Relaxed surfaces of C (Immm)

Miller indices refer to the conventional cell with roughly a = 9.0 Å, b = 9.1 Å, c = 15.1 Å. A slab's termination, or an adsorbate's site, needn't be the most stable one. Unless it was free, the lattice is the bulk crystal's, which may come from another functional.

A (100) slab (C180), relaxed in r2SCAN+rVV10:
180
Lattice="9.1036 0 0 0 15.0031 0 0 0 29.4393" pbc="T T F"
C 3.855 0 6.802
C 5.249 0 6.802
C 3.128 1.169 7.231
C 5.976 1.169 7.231
C 3.128 13.834 7.231
C 5.976 13.834 7.231
C 3.829 2.306 7.637
C 5.275 2.306 7.637
C 3.829 12.697 7.637
C 5.275 12.697 7.637
C 1.951 0.738 7.94
C 7.153 0.738 7.94
C 1.951 14.265 7.94
C 7.153 14.265 7.94
C 3.383 3.025 8.795
C 5.721 3.025 8.795
C 3.383 11.978 8.795
C 5.721 11.978 8.795
C 1.505 1.445 9.034
C 7.598 1.445 9.034
C 1.505 13.558 9.034
C 7.598 13.558 9.034
C 2.256 2.577 9.486
C 6.848 2.577 9.486
C 4.552 3.466 9.523
C 4.552 11.537 9.523
C 2.256 12.427 9.486
C 6.848 12.427 9.486
C 0.794 0.797 10.205
C 8.31 0.797 10.205
C 0.794 14.206 10.205
C 8.31 14.206 10.205
C 2.258 2.559 10.93
C 6.845 2.559 10.93
C 4.552 3.435 10.911
C 4.552 11.568 10.911
C 2.258 12.444 10.93
C 6.845 12.444 10.93
C 0.696 7.502 11.303
C 8.407 7.502 11.303
C 1.505 1.442 11.377
C 7.599 1.442 11.377
C 1.505 13.561 11.377
C 7.599 13.561 11.377
C 3.39 2.981 11.63
C 5.714 2.981 11.63
C 3.39 12.022 11.63
C 5.714 12.022 11.63
C 1.425 6.332 11.736
C 7.679 6.332 11.736
C 1.425 8.671 11.736
C 7.679 8.671 11.736
C 0.721 5.2 12.145
C 8.382 5.2 12.145
C 0.721 9.803 12.145
C 8.382 9.803 12.145
C 2.602 6.764 12.449
C 6.502 6.764 12.449
C 2.602 8.239 12.449
C 6.502 8.239 12.449
C 1.956 0.735 12.477
C 7.147 0.735 12.477
C 1.956 14.268 12.477
C 7.147 14.268 12.477
C 3.818 2.264 12.791
C 5.286 2.264 12.791
C 3.818 12.739 12.791
C 5.286 12.739 12.791
C 3.1 1.167 13.217
C 6.004 1.167 13.217
C 3.1 13.836 13.217
C 6.004 13.836 13.217
C 1.163 4.483 13.306
C 7.941 4.483 13.306
C 1.163 10.52 13.306
C 7.941 10.52 13.306
C 3.043 6.057 13.547
C 6.061 6.057 13.547
C 3.043 8.946 13.547
C 6.061 8.946 13.547
C 3.752 0 13.923
C 5.352 0 13.923
C 0 4.026 14.025
C 2.286 4.931 13.999
C 6.817 4.931 13.999
C 2.286 10.073 13.999
C 6.817 10.073 13.999
C 0 10.977 14.025
C 3.757 6.703 14.72
C 5.347 6.703 14.72
C 3.757 8.3 14.72
C 5.347 8.3 14.72
C 0 4.026 15.414
C 2.286 4.931 15.44
C 6.817 4.931 15.44
C 2.286 10.073 15.44
C 6.817 10.073 15.44
C 0 10.977 15.414
C 3.752 0 15.516
C 5.352 0 15.516
C 3.043 6.057 15.893
C 6.061 6.057 15.893
C 3.043 8.946 15.893
C 6.061 8.946 15.893
C 1.163 4.483 16.133
C 7.941 4.483 16.133
C 1.163 10.52 16.133
C 7.941 10.52 16.133
C 3.1 1.167 16.222
C 6.004 1.167 16.222
C 3.1 13.836 16.222
C 6.004 13.836 16.222
C 3.818 2.264 16.648
C 5.286 2.264 16.648
C 3.818 12.739 16.648
C 5.286 12.739 16.648
C 1.956 0.735 16.962
C 7.147 0.735 16.962
C 2.602 6.764 16.991
C 6.502 6.764 16.991
C 2.602 8.239 16.991
C 6.502 8.239 16.991
C 1.956 14.268 16.962
C 7.147 14.268 16.962
C 0.721 5.2 17.295
C 8.382 5.2 17.295
C 0.721 9.803 17.295
C 8.382 9.803 17.295
C 1.425 6.332 17.703
C 7.679 6.332 17.703
C 1.425 8.671 17.703
C 7.679 8.671 17.703
C 3.39 2.981 17.81
C 5.714 2.981 17.81
C 3.39 12.022 17.81
C 5.714 12.022 17.81
C 1.505 1.442 18.062
C 7.599 1.442 18.062
C 0.696 7.502 18.137
C 8.407 7.502 18.137
C 1.505 13.561 18.062
C 7.599 13.561 18.062
C 2.258 2.559 18.51
C 6.845 2.559 18.51
C 4.552 3.435 18.529
C 4.552 11.568 18.529
C 2.258 12.444 18.51
C 6.845 12.444 18.51
C 0.794 0.797 19.235
C 8.31 0.797 19.235
C 0.794 14.206 19.235
C 8.31 14.206 19.235
C 4.552 3.466 19.916
C 4.552 11.537 19.916
C 2.256 2.577 19.953
C 6.848 2.577 19.953
C 2.256 12.427 19.953
C 6.848 12.427 19.953
C 1.505 1.445 20.406
C 7.598 1.445 20.406
C 1.505 13.558 20.406
C 7.598 13.558 20.406
C 3.383 3.025 20.644
C 5.721 3.025 20.644
C 3.383 11.978 20.644
C 5.721 11.978 20.644
C 1.951 0.738 21.499
C 7.153 0.738 21.499
C 1.951 14.265 21.499
C 7.153 14.265 21.499
C 3.829 2.306 21.802
C 5.275 2.306 21.802
C 3.829 12.697 21.802
C 5.275 12.697 21.802
C 3.128 1.169 22.208
C 5.976 1.169 22.208
C 3.128 13.834 22.208
C 5.976 13.834 22.208
C 3.855 0 22.638
C 5.249 0 22.638

A (010) slab (C180), relaxed in r2SCAN+rVV10:
180
Lattice="9.0028 0 0 0 15.0031 0 0 0 29.6418" pbc="T T F"
C 0 0.696 6.78
C 0 14.307 6.78
C 1.165 1.423 7.226
C 7.838 1.423 7.226
C 1.165 13.58 7.226
C 7.838 13.58 7.226
C 2.284 0.724 7.681
C 6.719 0.724 7.681
C 2.284 14.279 7.681
C 6.719 14.279 7.681
C 0.723 2.586 7.943
C 8.28 2.586 7.943
C 0.723 12.417 7.943
C 8.28 12.417 7.943
C 3.02 1.17 8.817
C 5.982 1.17 8.817
C 3.02 13.833 8.817
C 5.982 13.833 8.817
C 1.422 2.993 9.08
C 7.581 2.993 9.08
C 1.422 12.01 9.08
C 7.581 12.01 9.08
C 3.713 0 9.474
C 5.29 0 9.474
C 2.588 2.271 9.521
C 6.415 2.271 9.521
C 2.588 12.732 9.521
C 6.415 12.732 9.521
C 0.694 3.424 10.25
C 8.309 3.424 10.25
C 0.694 11.579 10.25
C 8.309 11.579 10.25
C 2.577 2.261 10.992
C 6.426 2.261 10.992
C 2.577 12.742 10.992
C 6.426 12.742 10.992
C 3.708 0 11.069
C 5.295 0 11.069
C 4.501 6.806 11.326
C 4.501 8.197 11.326
C 1.412 2.973 11.416
C 7.59 2.973 11.416
C 1.412 12.03 11.416
C 7.59 12.03 11.416
C 3.004 1.167 11.715
C 5.999 1.167 11.715
C 3.004 13.836 11.715
C 5.999 13.836 11.715
C 3.335 6.08 11.779
C 5.668 6.08 11.779
C 3.335 8.923 11.779
C 5.668 8.923 11.779
C 2.215 6.778 12.23
C 6.788 6.778 12.23
C 2.215 8.225 12.23
C 6.788 8.225 12.23
C 3.782 4.927 12.512
C 5.221 4.927 12.512
C 3.782 10.076 12.512
C 5.221 10.076 12.512
C 0.721 2.554 12.552
C 8.282 2.554 12.552
C 0.721 12.449 12.552
C 8.282 12.449 12.552
C 2.269 0.735 12.862
C 6.734 0.735 12.862
C 2.269 14.268 12.862
C 6.734 14.268 12.862
C 1.171 1.441 13.315
C 7.832 1.441 13.315
C 1.171 13.562 13.315
C 7.832 13.562 13.315
C 1.482 6.332 13.373
C 7.521 6.332 13.373
C 1.482 8.671 13.373
C 7.521 8.671 13.373
C 3.088 4.525 13.652
C 5.915 4.525 13.652
C 3.088 10.478 13.652
C 5.915 10.478 13.652
C 0 0.796 14.026
C 0.788 7.502 14.025
C 8.215 7.502 14.025
C 0 14.207 14.026
C 1.92 5.24 14.084
C 7.083 5.24 14.084
C 1.92 9.763 14.084
C 7.083 9.763 14.084
C 3.807 4.083 14.821
C 5.196 4.083 14.821
C 3.807 10.92 14.821
C 5.196 10.92 14.821
C 0 0.796 15.616
C 1.92 5.24 15.558
C 7.083 5.24 15.558
C 0.788 7.502 15.616
C 8.215 7.502 15.616
C 1.92 9.763 15.558
C 7.083 9.763 15.558
C 0 14.207 15.616
C 3.088 4.525 15.99
C 5.915 4.525 15.99
C 3.088 10.478 15.99
C 5.915 10.478 15.99
C 1.171 1.441 16.327
C 7.832 1.441 16.327
C 1.482 6.332 16.269
C 7.521 6.332 16.269
C 1.482 8.671 16.269
C 7.521 8.671 16.269
C 1.171 13.562 16.327
C 7.832 13.562 16.327
C 2.269 0.735 16.78
C 6.734 0.735 16.78
C 2.269 14.268 16.78
C 6.734 14.268 16.78
C 0.721 2.554 17.09
C 8.282 2.554 17.09
C 3.782 4.927 17.129
C 5.221 4.927 17.129
C 3.782 10.076 17.129
C 5.221 10.076 17.129
C 0.721 12.449 17.09
C 8.282 12.449 17.09
C 2.215 6.778 17.412
C 6.788 6.778 17.412
C 2.215 8.225 17.412
C 6.788 8.225 17.412
C 3.004 1.167 17.927
C 5.999 1.167 17.927
C 3.335 6.08 17.863
C 5.668 6.08 17.863
C 3.335 8.923 17.863
C 5.668 8.923 17.863
C 3.004 13.836 17.927
C 5.999 13.836 17.927
C 1.412 2.973 18.226
C 7.59 2.973 18.226
C 1.412 12.03 18.226
C 7.59 12.03 18.226
C 4.501 6.806 18.316
C 4.501 8.197 18.316
C 3.708 0 18.573
C 5.295 0 18.573
C 2.577 2.261 18.65
C 6.426 2.261 18.65
C 2.577 12.742 18.65
C 6.426 12.742 18.65
C 0.694 3.424 19.392
C 8.309 3.424 19.392
C 0.694 11.579 19.392
C 8.309 11.579 19.392
C 2.588 2.271 20.12
C 6.415 2.271 20.12
C 2.588 12.732 20.12
C 6.415 12.732 20.12
C 3.713 0 20.168
C 5.29 0 20.168
C 1.422 2.993 20.562
C 7.581 2.993 20.562
C 1.422 12.01 20.562
C 7.581 12.01 20.562
C 3.02 1.17 20.825
C 5.982 1.17 20.825
C 3.02 13.833 20.825
C 5.982 13.833 20.825
C 0.723 2.586 21.699
C 8.28 2.586 21.699
C 0.723 12.417 21.699
C 8.28 12.417 21.699
C 2.284 0.724 21.961
C 6.719 0.724 21.961
C 2.284 14.279 21.961
C 6.719 14.279 21.961
C 1.165 1.423 22.416
C 7.838 1.423 22.416
C 1.165 13.58 22.416
C 7.838 13.58 22.416
C 0 0.696 22.862
C 0 14.307 22.862

A (211) slab (C180), relaxed in r2SCAN+rVV10:
180
Lattice="9.8618 0 0 -2.6513 15.9993 0 0 0 27.9188" pbc="T T F"
C 7.613 3.235 6.54
C 9.038 3.288 6.781
C 7.077 4.556 6.752
C 6.884 2.113 6.929
C -0.479 4.648 7.131
C 8.173 5.432 7.118
C -0.184 2.224 7.409
C 5.83 4.715 7.352
C 7.553 1.002 7.567
C 5.592 2.276 7.551
C 8.927 1.057 7.808
C 5.075 3.553 7.762
C 0.499 4.891 8.093
C 7.978 6.43 8.069
C 5.634 5.747 8.345
C 0.833 2.469 8.404
C 6.682 0.48 8.579
C 5.468 1.269 8.58
C 1.166 3.781 8.737
C 6.685 6.586 8.696
C 9.473 0.57 9.049
C 4.422 3.869 9.009
C 0.299 5.925 9.08
C -0.871 6.679 9.071
C 0.726 1.459 9.428
C 4.758 5.218 9.366
C 7.225 0.036 9.783
C 4.854 1.586 9.786
C 8.637 0.052 10.007
C 4.322 2.905 10.008
C 1.372 4.124 10.111
C 6.903 6.93 10.083
C 0.839 5.448 10.334
C 8.319 6.981 10.312
C -0.595 12.358 10.453
C 0.963 1.779 10.746
C 4.974 5.536 10.709
C -1.316 11.201 10.743
C 0.818 12.414 10.75
C -1.162 13.659 10.701
C 6.575 0.356 11.032
C 5.409 1.12 11.032
C 1.249 3.14 11.089
C 6.068 6.41 11.075
C 1.139 13.758 11.172
C 7.435 13.769 11.235
C -0.069 14.54 11.152
C 1.454 11.325 11.338
C 7.234 11.316 11.32
C 4.529 3.256 11.391
C -0.655 10.075 11.36
C 8.923 0.144 11.487
C 0.183 5.73 11.525
C -1.031 6.505 11.517
C 6.714 12.583 11.58
C 4.823 4.555 11.738
C 0.705 10.132 11.659
C 0.262 1.097 11.908
C 7.568 0.545 12.032
C 5.219 2.128 12.029
C 7.014 14.908 12.141
C -0.288 15.495 12.119
C 2.096 13.958 12.166
C 0.58 3.443 12.329
C 6.594 5.967 12.328
C -1.557 9.504 12.319
C 7.078 10.26 12.296
C 2.439 11.533 12.374
C 0.053 4.717 12.542
C 7.954 5.99 12.537
C -1.667 15.867 12.613
C -0.117 2.284 12.765
C 2.755 12.831 12.775
C 6.007 12.831 12.816
C 5.692 4.91 12.926
C 1.21 9.596 12.898
C 7.387 1.552 12.962
C 6.187 2.327 12.992
C 8.641 4.86 13.176
C 6.284 14.168 13.235
C 1.855 14.936 13.19
C 0.668 15.664 13.168
C 8.497 2.438 13.337
C 2.302 10.481 13.346
C -1.055 9.012 13.523
C 6.393 10.5 13.482
C 6.442 3.681 13.616
C 7.952 3.736 13.583
C 5.842 11.807 13.746
C 0.348 9.015 13.805
C -1.448 15.909 14.114
C 2.919 13.118 14.173
C 3.461 5.189 14.336
C 4.97 5.245 14.303
C 2.368 14.425 14.437
C -0.046 15.913 14.396
C 2.916 6.487 14.582
C 6.459 14.444 14.572
C 2.772 4.066 14.743
C 6.906 9.989 14.729
C 2.477 10.756 14.683
C 8.093 9.261 14.75
C 5.226 6.599 14.927
C 5.72 4.016 14.993
C 4.025 7.374 14.957
C -2.31 15.329 15.021
C 2.754 12.094 15.102
C 6.006 12.094 15.143
C 1.668 6.642 15.154
C 0.567 9.057 15.306
C 3.459 2.936 15.382
C 1.498 4.209 15.377
C 6.322 13.392 15.545
C 4.819 2.959 15.591
C 0.97 5.483 15.589
C 1.683 14.664 15.622
C 0.457 15.421 15.6
C -0.813 9.43 15.8
C 1.747 10.017 15.778
C 6.665 10.967 15.753
C 6.193 6.798 15.89
C 3.844 8.381 15.887
C 1.288 7.829 16.011
C 6.589 4.371 16.181
C 2.048 12.341 16.338
C -1.806 14.793 16.26
C 2.581 2.421 16.402
C 1.368 3.195 16.394
C 2.49 8.782 16.432
C 6.883 5.67 16.528
C 1.527 13.609 16.599
C 7.307 13.6 16.58
C -0.445 14.85 16.559
C 1.326 11.156 16.684
C 7.622 11.167 16.747
C 5.344 2.516 16.844
C 0.302 5.786 16.83
C -1.032 10.384 16.767
C 6.003 7.805 16.887
C 4.837 8.57 16.887
C 6.438 3.39 17.21
C 0.588 7.147 17.173
C 0.061 11.266 17.218
C -1.919 12.511 17.169
C 0.215 13.724 17.176
C -0.506 12.567 17.465
C 3.093 1.945 17.607
C 0.712 3.478 17.585
C 4.509 1.995 17.835
C 0.178 4.801 17.808
C 7.09 6.021 17.91
C 2.776 8.874 17.912
C 6.558 7.34 18.133
C 4.188 8.89 18.135
C 0.824 7.467 18.491
C 6.655 3.708 18.552
C 2.422 2.247 18.848
C 1.251 3.001 18.839
C 6.991 5.056 18.91
C 1.939 8.355 18.87
C 4.728 2.339 19.223
C 0.385 5.144 19.182
C 5.944 7.657 19.338
C 4.731 8.445 19.34
C 0.718 6.457 19.514
C 5.779 3.178 19.574
C 3.434 2.496 19.85
C 1.051 4.035 19.826
C 2.485 7.868 20.111
C 6.337 5.373 20.157
C 5.82 6.649 20.367
C 3.859 7.924 20.352
C 1.735 6.702 20.509
C 5.582 4.211 20.567
C 3.239 3.494 20.8
C 2.03 4.277 20.788
C 4.528 6.812 20.99
C 2.374 5.637 21.138
C 4.336 4.37 21.166
C 3.799 5.69 21.379

A (011) slab (C120), relaxed in r2SCAN+rVV10:
120
Lattice="9.0028 0 0 4.5014 8.7745 0 0 0 28.0557" pbc="T T F"
C 9.003 1.032 6.845
C 1.165 1.886 6.837
C 7.837 1.886 6.837
C 8.28 3.252 6.826
C 9.725 3.252 6.826
C 2.286 1.537 7.594
C 6.717 1.537 7.594
C 7.581 4.203 7.572
C 10.424 4.203 7.572
C 4.501 8.629 7.586
C 3.021 2.52 8.319
C 5.982 2.52 8.319
C 2.588 3.827 8.33
C 6.415 3.827 8.33
C 8.309 5.191 8.333
C 9.697 5.191 8.333
C 2.286 0.311 8.365
C 6.716 0.311 8.365
C 5.668 8.252 8.352
C 12.338 8.252 8.352
C 3.714 1.881 9.498
C 5.289 1.881 9.498
C 3.022 0.54 9.565
C 5.981 0.54 9.565
C 2.577 4.603 9.579
C 6.426 4.603 9.579
C 7.59 5.431 9.56
C 10.415 5.431 9.56
C 5.222 7.66 9.582
C 12.784 7.66 9.582
C 8.282 5.681 10.745
C 9.723 5.681 10.745
C 7.086 8.764 10.748
C 10.92 8.764 10.748
C 3.708 2.731 10.849
C 5.294 2.731 10.849
C 3.004 4.063 10.774
C 5.999 4.063 10.774
C 5.918 7.924 10.76
C 12.088 7.924 10.76
C 2.576 0.778 11.988
C 6.426 0.778 11.988
C 3.005 2.088 12.017
C 5.998 2.088 12.017
C 2.269 4.308 11.976
C 6.733 4.308 11.976
C 7.832 5.146 11.983
C 10.174 5.146 11.983
C 5.196 8.174 11.98
C 12.81 8.174 11.98
C 1.412 0.401 12.725
C 7.59 0.401 12.725
C 2.27 3.065 12.759
C 6.732 3.065 12.759
C 9.003 4.977 12.93
C 0.721 1.36 13.463
C 8.282 1.36 13.463
C 7.831 2.707 13.516
C 10.174 2.707 13.516
C 9.003 3.629 13.775
C 9.003 5.816 14.28
C 7.831 6.738 14.54
C 10.174 6.738 14.54
C 8.282 8.085 14.593
C 9.723 8.085 14.593
C 9.003 4.468 15.126
C 3.089 0.269 15.33
C 5.914 0.269 15.33
C 6.732 6.38 15.297
C 11.273 6.38 15.297
C 5.998 7.357 16.038
C 12.007 7.357 16.038
C 3.807 1.271 16.076
C 5.196 1.271 16.076
C 7.832 4.299 16.073
C 10.174 4.299 16.073
C 6.733 5.137 16.08
C 11.272 5.137 16.08
C 6.426 8.667 16.068
C 11.579 8.667 16.068
C 3.708 6.714 17.207
C 5.294 6.714 17.207
C 1.917 0.681 17.308
C 7.086 0.681 17.308
C 3.085 1.521 17.296
C 5.918 1.521 17.296
C 8.282 3.764 17.311
C 9.723 3.764 17.311
C 3.004 5.382 17.282
C 5.999 5.382 17.282
C 1.48 0.13 18.491
C 7.523 0.13 18.491
C 3.781 1.785 18.474
C 5.222 1.785 18.474
C 7.59 4.014 18.496
C 10.415 4.014 18.496
C 2.577 4.842 18.477
C 6.426 4.842 18.477
C 5.289 7.564 18.558
C 12.717 7.564 18.558
C 2.215 0.36 19.691
C 6.788 0.36 19.691
C 3.335 1.193 19.704
C 5.668 1.193 19.704
C 8.309 4.254 19.723
C 9.697 4.254 19.723
C 6.415 5.618 19.726
C 11.59 5.618 19.726
C 5.982 6.925 19.737
C 12.023 6.925 19.737
C 4.501 0.816 20.47
C 7.581 5.243 20.483
C 10.424 5.243 20.483
C 6.717 7.908 20.462
C 11.288 7.908 20.462
C 8.28 6.193 21.229
C 9.725 6.193 21.229
C 7.837 7.559 21.219
C 10.168 7.559 21.219
C 9.003 8.413 21.21

A (121) slab (C180), relaxed in r2SCAN+rVV10:
180
Lattice="9.8618 0 0 2.5587 15.8999 0 0 0 27.8935" pbc="T T F"
C 5.992 8.488 6.533
C 5.781 7.114 6.605
C 7.294 9.034 6.843
C 6.868 6.233 6.982
C 4.994 9.402 7.044
C 4.568 6.599 7.191
C 8.337 8.189 7.203
C 8.123 6.761 7.27
C 7.094 10.282 7.546
C 3.823 8.903 7.606
C 3.605 7.477 7.681
C 5.683 10.509 7.669
C 6.323 5.177 7.799
C 4.902 5.406 7.936
C 9.226 8.555 8.283
C 8.881 6.251 8.392
C 7.939 10.631 8.601
C 3.297 9.493 8.817
C 5.182 11.07 8.844
C 7.053 4.683 8.876
C 2.942 7.191 8.933
C 9.554 7.366 9.015
C 9.025 9.75 8.975
C 4.266 5.14 9.146
C 8.356 5.229 9.178
C 3.966 10.548 9.423
C 2.753 8.428 9.628
C 3.262 6.043 9.656
C 7.431 11.246 9.787
C 6.072 11.436 9.918
C 6.386 4.403 10.127
C 5.016 4.622 10.265
C 9.666 7.428 10.403
C 9.184 9.817 10.392
C 10.41 15.34 10.419
C 8.487 5.289 10.617
C 10.177 13.972 10.556
C 6.824 0.367 10.806
C 11.689 15.894 10.804
C 4.102 10.585 10.858
C 2.885 8.459 11.015
C 8.338 10.929 10.96
C 8.919 13.486 11.028
C 3.377 6.089 11.093
C 9.476 8.675 11.099
C 11.216 13.103 11.063
C 7.266 4.779 11.191
C 9.123 6.37 11.214
C 5.384 11.126 11.18
C 2.826 15.062 11.298
C 8.171 15.785 11.305
C 8.881 1.273 11.429
C 7.462 1.494 11.436
C 2.59 13.641 11.423
C 7.94 14.371 11.413
C 4.484 5.193 11.477
C 3.568 9.56 11.644
C 9.091 12.131 11.666
C 3.162 7.271 11.765
C 10.597 12.069 11.838
C 6.739 5.346 12.348
C 6.072 10.628 12.263
C 7.575 10.609 12.321
C 4.993 0.53 12.439
C 8.582 6.964 12.412
C 8.788 8.379 12.363
C 3.619 15.477 12.434
C 9.636 1.669 12.534
C 6.871 2.097 12.544
C 5.33 5.523 12.512
C 3.229 13.188 12.628
C 7.155 14.135 12.64
C 4.266 9.068 12.781
C 7.835 9.23 12.888
C 0.815 0.807 13.047
C 5.609 1.619 13.044
C 7.412 6.455 12.974
C 5.524 9.572 13.05
C 11.2 11.661 13.009
C 8.255 11.87 12.997
C 3.873 7.633 13.054
C 3.864 14.322 13.253
C 6.924 15.416 13.253
C 6.63 8.687 13.437
C 2.602 12.221 13.411
C 7.365 13.021 13.422
C 5.071 6.67 13.465
C 6.434 7.323 13.53
C 9.026 2.336 13.642
C 7.667 2.529 13.658
C 10.413 11.441 14.235
C 9.054 11.634 14.251
C 1.785 6.647 14.363
C 3.147 7.3 14.428
C 0.854 0.948 14.472
C 5.616 1.749 14.483
C 1.589 5.283 14.457
C 3.853 14.453 14.64
C 6.914 15.548 14.64
C 2.695 4.398 14.844
C 4.345 6.337 14.839
C 2.61 12.351 14.849
C 7.403 13.163 14.847
C 9.826 2.1 14.897
C 6.881 2.309 14.884
C 10.669 7.514 14.92
C 10.246 4.74 15.005
C 3.952 4.902 15.112
C 4.99 0.782 15.265
C 11.209 11.873 15.35
C 3.623 15.735 15.254
C 2.889 8.447 15.382
C 8.444 12.301 15.36
C 9.292 5.591 15.531
C 9.498 7.006 15.482
C 1.479 8.624 15.546
C 3.226 13.44 15.454
C 7.159 14.393 15.459
C 2.147 3.342 15.63
C 0.644 3.361 15.573
C 7.483 1.901 16.055
C 5.056 6.699 16.128
C 8.989 1.839 16.228
C 4.65 4.41 16.25
C 3.735 8.777 16.416
C 5.628 0.329 16.471
C 10.619 12.476 16.457
C 9.199 12.697 16.464
C 2.837 15.499 16.48
C 2.606 14.085 16.588
C 7.952 14.808 16.596
C 2.834 2.844 16.714
C 8.957 7.6 16.68
C 10.815 9.191 16.703
C 6.865 0.867 16.831
C 8.605 5.295 16.794
C 4.842 7.881 16.8
C 9.161 0.484 16.865
C 9.742 3.041 16.934
C 5.334 5.51 16.879
C 4.116 3.385 17.036
C 11.257 13.603 17.087
C 8.95 13.976 17.089
C 9.593 8.681 17.277
C 10.462 15.898 17.338
C 8.896 4.153 17.501
C 8.415 6.541 17.49
C 10.229 14.53 17.475
C 3.203 9.348 17.629
C 1.832 9.567 17.767
C 2.146 2.534 17.975
C 0.788 2.724 18.107
C 4.957 7.927 18.237
C 5.465 5.542 18.265
C 4.253 3.422 18.471
C 9.724 8.741 18.716
C 3.953 8.83 18.748
C 9.055 4.22 18.918
C 8.526 6.604 18.878
C 3.037 2.9 19.049
C 5.277 6.779 18.96
C 11.027 9.287 19.017
C 4.922 4.477 19.077
C 10.141 3.339 19.292
C 9.199 7.719 19.502
C 8.855 5.415 19.611
C 3.317 8.564 19.958
C 1.896 8.793 20.095
C 2.536 3.461 20.224
C 4.614 6.493 20.212
C 1.125 3.688 20.347
C 4.396 5.067 20.287
C 9.957 7.209 20.623
C 9.744 5.781 20.691
C 3.65 7.371 20.703
C 3.224 4.568 20.849
C 1.35 7.737 20.912
C 0.925 4.936 21.051
C 2.438 6.856 21.288
C 2.227 5.482 21.36

A (101) slab (C120), relaxed in r2SCAN+rVV10:
120
Lattice="9.1036 0 0 -4.5518 8.7485 0 0 0 27.496" pbc="T T F"
C -0.723 8.099 6.494
C 0.723 8.099 6.494
C 3.127 0.533 6.731
C 5.976 0.533 6.731
C 3.854 1.757 6.964
C 5.249 1.757 6.964
C -1.169 6.886 7.115
C 1.169 6.886 7.115
C 0 6.132 7.512
C 1.949 0.538 7.56
C 7.155 0.538 7.56
C 3.127 2.537 7.936
C 5.977 2.537 7.936
C -2.296 6.913 7.939
C 2.296 6.913 7.939
C -3.047 8.116 8.134
C 3.047 8.116 8.134
C 1.948 1.802 8.321
C 7.155 1.802 8.321
C 0 5.443 8.716
C 3.83 3.293 8.874
C 5.274 3.293 8.874
C -2.294 6.184 9.184
C 2.294 6.184 9.184
C -3.758 8.067 9.472
C 3.758 8.067 9.472
C 1.505 1.842 9.625
C 7.598 1.842 9.625
C -1.162 5.462 9.566
C 1.162 5.462 9.566
C -3.047 6.911 10.144
C 3.047 6.911 10.144
C 3.388 3.306 10.236
C 5.716 3.306 10.236
C 0.793 0.684 10.295
C 8.31 0.684 10.295
C 2.26 2.571 10.597
C 6.843 2.571 10.597
C -0.734 5.478 10.931
C 0.734 5.478 10.931
C 4.552 3.316 11.088
C -2.595 6.95 11.451
C 2.595 6.95 11.451
C 1.503 0.632 11.632
C 7.6 0.632 11.632
C 2.258 1.819 11.827
C 6.846 1.819 11.827
C -1.451 6.199 11.861
C 1.451 6.199 11.861
C -2.596 8.208 12.209
C 2.596 8.208 12.209
C 4.552 2.582 12.267
C 3.389 1.823 12.647
C 5.714 1.823 12.647
C -0.799 6.839 13.065
C 0.799 6.839 13.065
C -1.452 8.199 13.064
C 1.452 8.199 13.064
C 3.817 0.61 13.27
C 5.286 0.61 13.27
C -0.734 3.507 14.226
C 0.734 3.507 14.226
C -1.452 4.666 14.432
C 1.452 4.666 14.432
C -0.799 6.026 14.431
C 0.799 6.026 14.431
C -1.163 2.293 14.849
C 1.163 2.293 14.849
C 0 1.534 15.229
C 2.596 4.657 15.287
C 6.507 4.657 15.287
C -1.451 6.665 15.635
C 1.451 6.665 15.635
C 2.294 2.297 15.669
C 6.81 2.297 15.669
C 3.048 3.484 15.864
C 6.055 3.484 15.864
C -2.595 5.915 16.045
C 2.595 5.915 16.045
C 0 0.8 16.408
C -0.734 7.387 16.565
C 0.734 7.387 16.565
C 2.291 1.545 16.899
C 6.812 1.545 16.899
C 3.758 3.432 17.201
C 5.345 3.432 17.201
C 1.164 0.81 17.26
C 7.94 0.81 17.26
C -3.047 5.954 17.352
C 3.047 5.954 17.352
C 3.046 2.274 17.871
C 6.057 2.274 17.871
C -1.162 7.403 17.93
C 1.162 7.403 17.93
C 3.758 4.798 18.024
C 5.346 4.798 18.024
C -2.294 6.68 18.312
C 2.294 6.68 18.312
C 0.722 0.823 18.622
C 8.382 0.823 18.622
C 0 7.421 18.78
C 2.604 2.314 19.175
C 6.5 2.314 19.175
C 3.047 4.749 19.362
C 6.057 4.749 19.362
C 1.425 1.579 19.56
C 7.678 1.579 19.56
C -2.296 5.951 19.557
C 2.296 5.951 19.557
C 2.603 3.578 19.936
C 6.501 3.578 19.936
C 0 6.732 19.984
C -1.169 5.979 20.381
C 1.169 5.979 20.381
C -0.698 2.359 20.532
C 0.698 2.359 20.532
C -1.424 3.583 20.765
C 1.424 3.583 20.765
C -0.723 4.766 21.002
C 0.723 4.766 21.002
